Relaxed structures from a DFT study of interstitial H in amorphous InGaZnO4

They can include metastable forms and reference structures, such as a clean host or a free molecule. Learned potentials proposed many of the starting structures, and made any amorphous part.

A periodic cell (Ga24HIn24O96Zn24, charge +1), relaxed in r2SCAN:
169
Lattice="12.747 0 0 0 12.747 0 0 0 12.747" pbc="T T T"
In 8.973 1.653 0.099
O 2.824 4.48 0.103
In 7.091 10.127 0.089
O 3.821 7.305 0.197
O 6.569 8.066 0.162
O 8.248 12.2 0.243
O 9.87 3.546 0.253
O 10.401 6.86 0.288
Zn 5.093 1.927 0.45
H 8.357 5.316 0.416
O 7.39 5.28 0.501
O 11.077 0.257 0.607
Ga 10.088 11.362 0.601
In 3.259 11.632 0.6
O 9.085 9.59 0.688
In 0.224 3.247 0.819
O 1.026 6.753 1.126
O 1.39 12.614 1.132
O 12.095 10.46 1.286
O 3.908 0.757 1.436
Zn 3.365 8.807 1.415
Zn 6.953 6.902 1.601
Zn 7.044 3.648 1.77
Zn 3.509 4.013 1.833
O 8.198 1.752 2.149
O 5.182 3.138 2.14
Zn 10.184 3.982 2.095
Ga 10.352 6.938 2.117
O 1.845 2.96 2.174
Zn 12.297 12.39 2.159
Ga 2.166 1.113 2.338
O 6.949 10.299 2.279
O 11.633 2.702 2.355
O 3.764 10.496 2.414
In 7.77 12.468 2.412
O 9.6 11.446 2.525
O 11.335 5.506 2.66
O 8.543 7.207 2.678
In 8.876 9.363 2.845
O 10.883 8.479 2.944
O 8.42 4.335 2.987
O 3.359 7.801 3.048
Ga 12.285 9.635 2.968
In 1.435 6.868 3.148
O 6.162 6.139 3.195
Zn 5.096 1.53 3.256
Ga 5.409 10.624 3.254
O 3.025 5.181 3.398
O 0.584 0.887 3.46
O 5.92 12.427 3.554
Ga 4.443 6.451 3.698
O 1.046 8.91 3.737
O 3.237 1.484 3.947
O 11.969 11.202 3.873
Ga 11.939 2.189 4.112
Ga 7.979 5.87 4.144
In 8.453 2.512 4.207
Zn 2.9 9.671 4.228
In 2.321 3.418 4.496
O 8.36 0.29 4.561
In 10.05 11.732 4.626
In 11.412 5.293 4.734
O 5.05 9.554 4.681
O 6.431 2.023 4.84
O 10.319 3.333 4.824
O 0.514 6.348 4.932
O 8.94 9.843 4.851
Zn 0.4 12.346 4.9
O 0.302 3.485 5.015
O 9.644 6.371 4.998
O 2.324 11.505 5.031
O 11.23 0.803 5.121
Ga 6.634 0.192 5.385
Ga 3.202 0.337 5.407
O 7.549 4.538 5.495
O 4.453 6.913 5.46
O 3.926 3.624 5.808
Zn 5.838 3.587 5.821
O 7.326 7.246 5.839
Ga 5.721 8.252 5.822
O 4.843 12.636 6.025
In 9.46 8.186 6.072
O 11.519 8.967 6.112
In 0.533 7.943 6.241
O 2.22 1.366 6.579
Zn 3.73 5.545 6.567
O 2.249 9.08 6.623
Zn 9.652 3.884 6.664
O 10.123 11.702 6.747
O 0.162 12.044 6.813
O 11.454 4.943 6.888
Zn 1.833 10.909 6.869
Ga 0.231 3.86 7.011
Ga 7.275 5.709 7.049
O 1.953 4.546 7.118
Zn 11.695 10.551 7.131
O 7.113 12.235 7.109
In 10.87 0.886 7.267
O 5.6 4.936 7.362
O 9.285 2.155 7.543
O 5.52 8.918 7.509
O 12.538 2.163 7.577
Ga 8.589 11.329 7.699
In 3.19 2.87 7.828
O 8.425 9.482 7.775
Ga 1.035 0.658 7.944
O 8.614 4.802 8.034
O 10.149 7.233 7.984
In 5.186 12.359 8.05
O 3.435 6.777 8.205
O 0.325 7.189 8.312
In 3.616 8.876 8.309
O 4.752 1.649 8.393
O 2.194 11.98 8.446
Ga 11.579 5.984 8.529
O 6.967 6.807 8.794
Zn 9.985 8.983 8.914
O 0.134 4.51 9.01
O 11.64 9.988 9.027
In 1.831 5.717 9.11
O 11.908 0.352 9.21
In 5.109 5.848 9.193
In 6.843 8.915 9.21
O 4.541 10.731 9.178
O 1.791 1.869 9.295
O 9.352 11.719 9.324
In 8.737 2.87 9.437
O 3.512 4.355 9.455
In 8.886 6.304 9.574
Zn 0.197 8.601 9.72
O 2.055 9.424 9.731
In 12.573 2.522 9.887
O 6.635 3.313 9.922
Ga 5.535 1.885 10.046
Ga 11.192 11.563 10.036
O 6.065 0.116 10.131
Ga 1.983 11.268 10.121
O 10.691 3.129 10.226
O 10.884 6.012 10.286
O 4.852 8.042 10.328
O 8.825 8.29 10.367
O 6.923 10.438 10.696
Zn 8.049 12.262 10.667
Ga 5.148 11.363 10.825
O 8.652 1.324 10.857
O 8.633 4.707 10.912
Zn 2.507 1.347 11.05
O 1.94 6.73 10.978
O 0.384 11.449 11.081
O 3.184 12.21 11.199
Zn 3.824 4.085 11.309
O 5.479 5.417 11.304
Zn 2.916 8.485 11.252
O 4.259 2.186 11.404
Ga 10.563 4.477 11.492
Ga 6.983 4.207 11.601
O 12.293 8.393 11.552
O 10.517 10.788 11.593
O 0.718 1.956 11.859
Ga 5.353 7.208 11.909
In 10.178 8.643 11.915
O 12.332 4.675 12.246
Zn 0.029 0.178 12.34
Zn 12.309 6.611 12.441
Zn 0.377 9.937 12.498
O 5.156 10.99 12.613
O 6.82 2.701 12.7
Ga 2.314 6.208 12.703
O 2.347 9.713 12.724

A periodic cell (Ga24HIn24O96Zn24, charge +1), relaxed in HSE06:
169
Lattice="12.747 0 0 0 12.747 0 0 0 12.747" pbc="T T T"
In 8.759 1.754 0.077
O 2.837 4.485 0.09
In 7.072 10.129 0.083
O 9.805 3.552 0.246
O 3.824 7.279 0.189
O 6.532 8.089 0.178
O 8.235 12.278 0.249
O 10.401 6.928 0.317
H 8.334 5.308 0.406
Zn 5.047 1.952 0.453
O 7.37 5.314 0.484
Ga 10.003 11.468 0.554
In 3.292 11.627 0.604
O 11.189 0.166 0.657
O 9.071 9.655 0.668
In 0.205 3.197 0.801
O 1.037 6.739 1.147
O 1.462 12.621 1.106
Zn 3.393 8.79 1.402
O 12.354 10.355 1.393
O 3.945 0.741 1.479
Zn 6.965 6.928 1.608
Zn 6.966 3.741 1.794
Zn 3.459 4.015 1.841
O 1.823 2.939 2.143
O 5.143 3.151 2.139
Zn 10.174 3.983 2.078
Ga 10.338 6.958 2.141
Zn 12.373 12.263 2.149
O 8.112 1.763 2.152
Ga 2.175 1.111 2.339
O 11.628 2.713 2.347
O 6.962 10.322 2.272
O 3.791 10.474 2.411
In 7.773 12.478 2.437
O 9.602 11.468 2.513
O 11.29 5.511 2.67
O 8.534 7.249 2.692
In 8.902 9.4 2.829
O 8.396 4.35 2.982
O 3.349 7.771 3.029
O 10.88 8.489 2.967
Ga 12.331 9.58 3.06
O 6.156 6.135 3.189
In 1.445 6.832 3.166
Zn 5.088 1.527 3.253
Ga 5.425 10.623 3.259
O 0.588 0.85 3.435
O 3.017 5.162 3.431
O 5.934 12.418 3.576
Ga 4.44 6.441 3.699
O 1.058 8.838 3.897
O 11.964 11.154 3.93
O 3.225 1.505 3.961
Ga 11.957 2.165 4.079
In 8.44 2.525 4.179
Ga 7.976 5.879 4.153
Zn 2.925 9.66 4.244
In 2.328 3.414 4.546
O 8.37 0.305 4.554
In 10.056 11.745 4.619
In 11.388 5.273 4.729
O 5.062 9.539 4.676
O 6.441 2.032 4.841
O 10.297 3.326 4.807
O 8.958 9.851 4.839
O 0.486 6.316 4.924
Zn 0.4 12.341 4.899
O 0.308 3.449 5.008
O 9.64 6.379 4.993
O 2.344 11.511 5.034
O 11.241 0.805 5.113
Ga 6.643 0.206 5.385
Ga 3.207 0.346 5.414
O 7.55 4.553 5.505
O 4.454 6.91 5.454
O 3.937 3.622 5.839
Zn 5.849 3.588 5.843
O 7.329 7.251 5.846
Ga 5.722 8.242 5.829
O 4.851 12.66 6.031
In 9.476 8.192 6.051
O 11.52 8.949 6.138
In 0.544 7.948 6.188
O 2.223 1.36 6.59
Zn 3.742 5.543 6.58
Zn 9.636 3.879 6.657
O 2.24 9.08 6.652
O 10.122 11.721 6.739
O 0.168 12.036 6.811
O 11.447 4.923 6.877
Zn 1.842 10.917 6.866
Ga 0.223 3.848 7.005
O 1.944 4.524 7.102
Ga 7.287 5.723 7.059
Zn 11.685 10.555 7.125
O 7.118 12.24 7.104
In 10.876 0.893 7.252
O 5.612 4.967 7.372
O 5.516 8.893 7.519
O 9.302 2.156 7.556
O 12.536 2.153 7.577
Ga 8.597 11.337 7.693
In 3.175 2.864 7.84
O 8.424 9.495 7.776
Ga 1.029 0.645 7.949
O 8.614 4.807 8.041
O 10.137 7.224 7.973
In 5.197 12.374 8.043
O 3.426 6.779 8.208
O 0.321 7.176 8.289
In 3.613 8.875 8.3
O 4.74 1.65 8.4
Ga 11.577 5.979 8.509
O 2.183 11.974 8.455
O 6.98 6.818 8.818
Zn 9.985 8.97 8.901
O 0.136 4.498 8.997
O 11.633 9.985 9.023
In 1.818 5.717 9.095
O 11.915 0.341 9.199
In 5.102 5.879 9.184
In 6.856 8.918 9.2
O 4.549 10.746 9.154
O 1.78 1.867 9.289
O 9.357 11.728 9.319
In 8.737 2.887 9.425
O 3.506 4.37 9.433
In 8.899 6.312 9.579
Zn 0.199 8.594 9.704
O 2.068 9.412 9.72
In 12.564 2.51 9.872
O 6.633 3.313 9.916
Ga 5.534 1.891 10.041
Ga 11.205 11.556 10.029
O 6.061 0.12 10.116
Ga 1.996 11.25 10.121
O 10.687 3.1 10.235
O 10.88 5.973 10.263
O 4.854 8.036 10.325
O 8.861 8.291 10.38
Zn 8.037 12.284 10.622
O 6.917 10.428 10.688
O 8.59 1.358 10.843
Ga 5.146 11.369 10.807
O 8.624 4.714 10.902
Zn 2.505 1.335 11.034
O 1.943 6.708 10.973
O 0.403 11.415 11.076
Zn 2.93 8.459 11.229
O 3.195 12.201 11.192
Zn 3.815 4.092 11.285
O 5.476 5.434 11.277
O 4.254 2.191 11.393
Ga 10.555 4.452 11.485
O 12.293 8.386 11.543
Ga 6.966 4.242 11.569
O 10.529 10.816 11.604
O 0.702 1.944 11.839
Ga 5.351 7.209 11.906
In 10.194 8.688 11.928
Zn 0.073 0.14 12.339
O 12.286 4.665 12.293
Zn 12.286 6.61 12.478
Zn 0.437 9.89 12.505
O 5.185 11.038 12.6
O 6.768 2.764 12.699
Ga 2.308 6.203 12.7
O 2.422 9.706 12.693

A periodic cell (Ga24HIn24O96Zn24, charge -1), relaxed in r2SCAN:
169
Lattice="12.747 0 0 0 12.747 0 0 0 12.747" pbc="T T T"
O 2.676 4.361 0.005
In 8.87 1.86 0.125
O 6.984 3.027 0.149
O 8.281 12.204 0.135
O 10.185 3.493 0.209
O 3.784 7.066 0.198
In 7.045 10.193 0.161
O 6.78 5.796 0.326
O 10.437 6.937 0.304
O 11.217 0.158 0.64
Zn 5.323 1.86 0.55
O 5.969 8.396 0.591
Ga 10.001 11.48 0.554
O 9.042 9.591 0.686
In 3.292 11.648 0.665
In 0.071 3.245 0.786
O 1.002 6.712 1.123
O 1.401 12.573 1.135
H 6.315 0.722 1.344
Zn 3.887 8.75 1.298
O 12.385 10.301 1.386
O 3.795 0.827 1.502
Zn 3.385 3.953 1.74
Zn 6.953 7.169 1.701
Zn 6.703 4.287 1.793
O 5.092 3.225 2.138
Zn 10.079 3.965 2.073
Ga 10.322 6.971 2.124
Zn 12.345 12.244 2.149
O 8.679 1.72 2.199
O 1.723 2.985 2.191
Ga 2.098 1.144 2.341
O 11.6 2.764 2.406
O 7.003 10.415 2.357
O 3.854 10.467 2.428
In 7.702 12.607 2.365
O 9.579 11.511 2.492
O 11.235 5.499 2.641
O 8.531 7.301 2.735
O 8.321 4.428 2.912
In 8.925 9.462 2.856
O 3.432 7.816 2.987
O 10.887 8.48 2.998
In 1.51 6.881 3.103
Ga 12.338 9.576 3.073
Zn 5.027 1.507 3.17
O 6.164 6.083 3.203
Ga 5.458 10.662 3.336
O 3.013 5.189 3.368
O 0.542 0.852 3.452
Ga 4.438 6.433 3.687
O 5.854 12.44 3.698
O 1.084 8.859 3.914
O 11.941 11.162 3.928
O 3.185 1.54 3.983
Ga 11.921 2.173 4.103
In 8.411 2.569 4.122
Zn 2.949 9.673 4.144
Ga 7.989 5.909 4.18
In 2.301 3.467 4.493
O 8.323 0.332 4.563
In 10.015 11.805 4.617
In 11.409 5.27 4.701
O 5.072 9.544 4.725
O 6.412 2.072 4.79
O 10.264 3.356 4.821
O 0.517 6.318 4.862
O 8.951 9.883 4.878
Zn 0.382 12.345 4.913
O 0.278 3.459 5.034
O 9.656 6.388 5.006
O 2.343 11.528 5.017
O 11.232 0.815 5.156
Ga 6.61 0.246 5.404
Ga 3.196 0.377 5.422
O 7.558 4.556 5.511
O 4.441 6.902 5.454
O 3.922 3.639 5.819
Zn 5.83 3.62 5.792
O 7.328 7.244 5.834
Ga 5.716 8.23 5.853
In 0.562 7.949 6.143
In 9.473 8.211 6.066
O 11.533 8.961 6.105
O 4.823 12.732 6.111
O 2.209 1.354 6.639
Zn 3.729 5.543 6.586
O 2.243 9.098 6.636
Zn 9.638 3.86 6.66
Zn 1.843 10.932 6.843
O 10.116 11.71 6.762
O 0.164 12.039 6.83
O 11.447 4.95 6.868
Ga 0.219 3.854 7.016
O 1.937 4.562 7.076
Ga 7.288 5.711 7.082
Zn 11.686 10.543 7.128
O 7.115 12.261 7.127
In 10.885 0.88 7.303
O 5.601 4.959 7.379
O 9.297 2.142 7.574
O 12.547 2.159 7.62
O 5.514 8.861 7.558
Ga 8.586 11.355 7.741
In 3.184 2.869 7.839
O 8.396 9.51 7.828
Ga 1.038 0.632 8.011
O 10.133 7.262 7.968
O 8.637 4.795 8.056
In 5.206 12.394 8.102
O 3.435 6.813 8.219
O 0.336 7.207 8.262
In 3.59 8.919 8.273
O 4.756 1.68 8.471
Ga 11.587 6.018 8.481
O 2.204 11.938 8.468
O 7.009 6.807 8.778
Zn 9.97 9.001 8.93
O 0.136 4.518 8.982
O 11.653 9.967 9.031
In 1.823 5.726 9.092
O 11.959 0.33 9.239
In 5.096 5.914 9.202
O 4.588 10.728 9.217
O 1.81 1.849 9.348
In 6.818 8.899 9.302
O 3.456 4.335 9.412
O 9.382 11.749 9.36
In 8.757 2.889 9.459
In 8.91 6.327 9.585
Zn 0.261 8.579 9.732
O 2.136 9.379 9.776
In 12.601 2.549 9.921
O 6.729 3.304 10.002
O 6.132 0.13 10.129
Ga 5.596 1.907 10.096
Ga 11.253 11.535 10.059
O 10.714 3.209 10.159
O 10.92 6.07 10.245
Ga 2.047 11.225 10.155
O 8.84 8.302 10.41
O 5.051 7.902 10.516
O 6.915 10.428 10.761
Zn 8.118 12.281 10.755
O 8.675 1.38 10.91
O 1.935 6.751 10.936
Ga 5.178 11.418 10.864
O 8.677 4.802 11.002
Zn 2.561 1.362 11.114
O 0.441 11.366 11.096
O 5.35 5.262 11.16
O 3.211 12.224 11.21
Zn 3.797 4.004 11.271
Zn 3.134 8.384 11.258
O 4.375 2.144 11.514
Ga 10.62 4.545 11.455
Ga 6.997 4.384 11.649
O 12.343 8.417 11.557
O 10.551 10.802 11.619
O 0.705 1.936 11.873
In 10.228 8.704 11.936
O 12.424 4.732 12.151
Ga 5.47 6.927 12.166
Zn 0.102 0.111 12.333
Zn 12.308 6.65 12.457
Ga 2.23 6.116 12.642
Zn 0.599 9.825 12.563
O 2.587 9.667 12.696
O 5.22 11.22 12.668

A periodic cell (Ga24HIn24O96Zn24, charge -1), relaxed in HSE06:
169
Lattice="12.747 0 0 0 12.747 0 0 0 12.747" pbc="T T T"
O 2.704 4.372 0.007
In 8.828 1.893 0.123
O 6.959 3.036 0.136
O 8.264 12.198 0.127
O 10.114 3.522 0.208
O 3.785 7.073 0.175
In 7.036 10.193 0.155
O 6.763 5.793 0.318
O 10.438 6.97 0.325
Zn 5.304 1.866 0.549
Ga 9.981 11.495 0.542
O 11.231 0.126 0.649
O 5.976 8.393 0.583
O 9.032 9.603 0.678
In 3.301 11.642 0.66
In 0.105 3.236 0.78
O 1.017 6.686 1.143
O 1.424 12.581 1.121
Zn 3.893 8.747 1.293
H 6.314 0.715 1.358
O 12.449 10.285 1.417
O 3.806 0.803 1.525
Zn 6.951 7.157 1.697
Zn 3.379 3.956 1.757
Zn 6.698 4.284 1.785
O 5.089 3.217 2.137
Zn 10.095 3.987 2.067
Ga 10.309 6.989 2.14
Zn 12.369 12.216 2.139
O 8.664 1.71 2.183
O 1.73 2.969 2.17
Ga 2.108 1.14 2.34
O 11.619 2.782 2.387
O 7.001 10.417 2.352
O 3.869 10.464 2.428
In 7.702 12.6 2.362
O 9.568 11.513 2.487
O 11.215 5.52 2.662
O 8.523 7.317 2.738
In 8.921 9.475 2.848
O 8.311 4.423 2.917
O 3.429 7.795 2.976
O 10.877 8.502 2.994
In 1.514 6.879 3.118
Ga 12.341 9.571 3.094
Zn 5.028 1.495 3.166
O 6.159 6.09 3.211
Ga 5.468 10.66 3.343
O 0.549 0.845 3.439
O 3.01 5.179 3.4
Ga 4.436 6.431 3.7
O 5.87 12.433 3.709
O 1.091 8.852 3.922
O 11.934 11.158 3.935
O 3.184 1.553 3.995
Ga 11.943 2.174 4.078
In 8.426 2.559 4.095
Zn 2.943 9.69 4.116
Ga 7.984 5.904 4.18
In 2.319 3.466 4.533
O 8.334 0.333 4.55
In 10.016 11.809 4.607
In 11.394 5.275 4.707
O 5.077 9.539 4.726
O 6.445 2.079 4.795
O 10.255 3.363 4.81
O 0.493 6.337 4.86
O 8.972 9.882 4.868
Zn 0.381 12.348 4.904
O 0.294 3.449 5.025
O 9.649 6.398 5
O 2.355 11.54 5.022
O 11.231 0.829 5.135
Ga 6.626 0.257 5.4
Ga 3.206 0.386 5.431
O 7.556 4.579 5.524
O 4.441 6.902 5.46
O 3.937 3.63 5.849
Zn 5.847 3.619 5.806
O 7.326 7.26 5.85
Ga 5.711 8.231 5.863
O 4.836 0.007 6.114
In 9.48 8.214 6.053
O 11.536 8.955 6.122
In 0.554 7.943 6.16
Zn 3.744 5.541 6.607
O 2.218 1.348 6.652
Zn 9.618 3.863 6.654
O 2.21 9.096 6.679
Zn 1.841 10.94 6.836
O 10.111 11.73 6.754
O 0.159 12.042 6.816
O 11.451 4.941 6.861
Ga 0.219 3.848 7.011
O 1.936 4.544 7.067
Ga 7.293 5.729 7.089
Zn 11.674 10.554 7.126
O 7.124 12.269 7.121
In 10.89 0.891 7.277
O 5.609 4.984 7.396
O 9.319 2.151 7.591
O 12.546 2.154 7.611
O 5.499 8.847 7.572
Ga 8.591 11.362 7.74
O 8.394 9.523 7.829
In 3.178 2.861 7.854
Ga 1.028 0.625 8.009
O 10.132 7.254 7.957
O 8.634 4.804 8.058
In 5.227 12.406 8.095
O 3.423 6.814 8.234
O 0.331 7.192 8.267
In 3.58 8.917 8.277
O 4.745 1.672 8.486
Ga 11.585 6.006 8.475
O 2.167 11.928 8.476
O 7.019 6.818 8.791
Zn 9.969 8.988 8.918
O 0.141 4.507 8.974
O 11.646 9.968 9.027
In 1.818 5.717 9.096
O 11.95 0.325 9.223
In 5.095 5.942 9.201
O 4.575 10.756 9.191
O 1.796 1.848 9.342
In 6.829 8.893 9.292
O 3.448 4.34 9.403
O 9.375 11.752 9.36
In 8.769 2.888 9.466
In 8.917 6.326 9.582
Zn 0.259 8.578 9.736
O 2.145 9.374 9.784
In 12.595 2.537 9.906
O 6.743 3.281 10.002
Ga 11.243 11.532 10.049
O 6.135 0.124 10.128
Ga 5.6 1.9 10.098
O 10.72 3.19 10.177
O 10.914 6.041 10.23
Ga 2.043 11.219 10.159
O 8.866 8.293 10.41
O 5.054 7.896 10.51
O 6.898 10.402 10.752
Ga 5.178 11.407 10.845
Zn 8.117 12.293 10.756
O 8.673 1.392 10.922
O 1.925 6.731 10.94
O 8.67 4.806 10.986
Zn 2.559 1.352 11.097
O 5.364 5.267 11.137
O 0.44 11.362 11.095
O 3.206 12.218 11.209
Zn 3.812 4.012 11.262
Zn 3.129 8.371 11.261
O 4.37 2.145 11.502
Ga 10.615 4.533 11.457
Ga 6.997 4.386 11.633
O 12.335 8.413 11.563
O 10.55 10.804 11.617
O 0.693 1.939 11.86
In 10.226 8.714 11.942
O 12.396 4.727 12.189
Ga 5.471 6.931 12.157
Zn 0.107 0.108 12.332
Zn 12.299 6.651 12.496
Ga 2.235 6.113 12.645
Zn 0.604 9.821 12.561
O 5.213 11.207 12.646
O 2.597 9.67 12.697

A periodic cell (Ga24HIn24O96Zn24, charge +1), relaxed in r2SCAN:
169
Lattice="12.747 0 0 0 12.747 0 0 0 12.747" pbc="T T T"
O 2.569 4.336 0.04
In 8.732 1.808 0.094
O 6.81 2.893 0.109
O 9.853 3.581 0.145
In 7.029 10.153 0.158
O 8.246 12.271 0.24
O 10.33 6.899 0.266
O 3.766 7 0.262
O 6.673 5.707 0.405
Zn 5.091 2.01 0.498
Ga 10.003 11.509 0.546
O 5.963 8.357 0.595
In 3.343 11.615 0.641
O 11.268 0.129 0.658
O 9.033 9.614 0.661
In 0.306 3.218 0.776
O 0.972 6.713 1.133
O 1.523 12.629 1.086
Zn 3.862 8.717 1.311
O 12.543 10.304 1.396
O 3.979 0.794 1.501
Zn 6.9 7.135 1.75
Zn 3.409 4.059 1.77
Zn 6.721 4.245 1.856
Zn 10.141 3.977 2
Ga 10.301 6.94 2.107
Zn 12.437 12.211 2.13
O 8.3 1.703 2.154
O 1.838 2.951 2.231
O 5.087 3.243 2.172
O 11.646 2.741 2.28
Ga 2.214 1.112 2.353
O 7.022 10.381 2.357
O 3.871 10.457 2.419
O 9.668 11.455 2.49
In 7.803 12.475 2.457
O 11.252 5.49 2.607
O 8.524 7.276 2.722
In 8.952 9.415 2.836
O 8.351 4.402 2.921
O 10.916 8.47 2.903
O 3.442 7.813 3.015
In 1.515 6.862 3.116
Ga 12.384 9.543 3.054
Zn 5.098 1.579 3.255
O 6.179 6.053 3.268
Ga 5.468 10.66 3.326
O 0.6 0.832 3.402
O 3.023 5.196 3.396
O 5.93 12.467 3.599
Ga 4.45 6.436 3.727
O 1.094 8.814 3.939
O 12.004 11.117 3.926
O 3.247 1.499 3.98
Ga 11.954 2.155 4.007
In 8.441 2.54 4.106
Ga 8.008 5.881 4.206
Zn 2.967 9.633 4.158
In 2.329 3.438 4.513
O 8.39 0.287 4.567
In 10.091 11.732 4.613
O 10.303 3.315 4.747
In 11.42 5.24 4.672
O 5.114 9.546 4.724
O 6.455 2.053 4.826
O 0.514 6.28 4.865
O 8.973 9.851 4.854
Zn 0.425 12.337 4.879
O 0.291 3.427 4.982
O 9.684 6.377 4.985
O 2.366 11.494 5.001
O 11.274 0.785 5.066
Ga 6.669 0.22 5.396
Ga 3.24 0.323 5.408
O 4.459 6.914 5.485
O 7.643 4.515 5.574
O 3.96 3.635 5.81
O 7.352 7.203 5.85
Zn 5.877 3.575 5.872
Ga 5.756 8.226 5.855
In 0.555 7.917 6.135
In 9.483 8.189 6.063
O 11.532 8.939 6.117
O 4.879 12.656 6.057
O 2.254 1.328 6.599
Zn 9.607 3.87 6.615
Zn 3.75 5.531 6.587
O 2.239 9.069 6.619
O 10.159 11.677 6.744
O 11.424 4.897 6.85
Zn 1.841 10.9 6.819
O 0.175 12.041 6.808
Ga 0.213 3.823 6.966
O 1.927 4.53 7.038
Ga 7.296 5.683 7.121
Zn 11.73 10.517 7.136
O 7.156 12.256 7.119
In 10.933 0.852 7.197
O 5.616 4.925 7.406
O 9.317 2.095 7.456
O 12.564 2.127 7.574
O 5.533 8.846 7.56
Ga 8.617 11.318 7.697
In 3.195 2.855 7.81
O 8.417 9.473 7.795
Ga 1.082 0.611 7.96
O 10.158 7.223 7.972
O 8.633 4.723 8.145
In 5.236 12.382 8.073
O 3.431 6.801 8.21
In 3.595 8.91 8.236
O 0.316 7.161 8.271
O 4.833 1.709 8.387
O 2.225 11.907 8.441
Ga 11.581 5.947 8.481
O 7.004 6.794 8.779
Zn 9.996 8.999 8.907
O 0.118 4.467 8.979
O 11.679 9.955 9.041
In 1.805 5.705 9.054
O 11.943 0.334 9.229
In 5.079 5.923 9.213
O 4.628 10.712 9.2
O 1.815 1.825 9.29
In 8.766 2.697 9.347
In 6.829 8.901 9.292
O 9.392 11.695 9.327
O 3.436 4.326 9.371
In 8.919 6.345 9.537
Zn 0.266 8.545 9.735
O 2.143 9.349 9.754
In 12.559 2.47 9.854
Ga 5.597 1.932 10.049
O 6.819 3.294 10.034
Ga 11.249 11.536 10.043
O 6.12 0.15 10.1
Ga 2.053 11.193 10.129
O 10.644 3.155 10.162
O 10.866 5.948 10.255
O 8.857 8.308 10.387
O 5.062 7.862 10.542
Zn 8.096 12.204 10.694
O 6.933 10.438 10.761
Ga 5.174 11.441 10.848
O 8.676 1.284 10.871
O 1.956 6.718 10.919
Zn 2.541 1.302 11.032
O 0.462 11.345 11.092
Zn 3.625 4.013 11.236
O 5.246 5.218 11.177
Zn 3.154 8.358 11.22
O 3.236 12.188 11.18
O 8.459 5.188 11.285
O 4.307 2.177 11.406
Ga 10.696 4.451 11.466
O 12.327 8.376 11.569
O 10.53 10.83 11.613
Ga 6.82 4.307 11.678
O 0.716 1.918 11.813
In 10.224 8.725 11.925
H 8.62 5.734 12.079
O 12.386 4.692 12.241
Ga 5.426 6.885 12.198
Zn 0.127 0.093 12.323
Zn 12.244 6.63 12.524
Zn 0.642 9.785 12.534
Ga 2.191 6.129 12.642
O 2.642 9.633 12.664
O 5.288 11.298 12.665
